Relaxed crystal structures

CsKO2 (P-62m), relaxed in r2SCAN:
{"group": "P-62m", "cell": {"a": 7.275, "c": 5.617}, "sites": [["K", "3f", 0.3028, 0, 0], ["Cs", "3g", 0.6212, 0, 0.5], ["O", "2e", 0, 0, 0.3649], ["O", "4h", "1/3", "2/3", 0.1344]]}

RaO2 (I4/mmm), relaxed in r2SCAN:
{"group": "I4/mmm", "cell": {"a": 3.944, "c": 6.978}, "sites": [["Ra", "2a", 0, 0, 0], ["O", "4e", 0, 0, 0.3935]]}

K2Ba(O2)2 (C2/m), relaxed in r2SCAN:
{"group": "C2/m", "cell": {"a": 8.426, "b": 3.908, "c": 7.728, "beta": 101.25}, "sites": [["Ba", "2a", 0, 0, 0], ["K", "4i", 0.3243, 0, 0.3539], ["O", "4i", 0.7117, 0, 0.143], ["O", "4i", 0.602, 0, 0.2731]]}
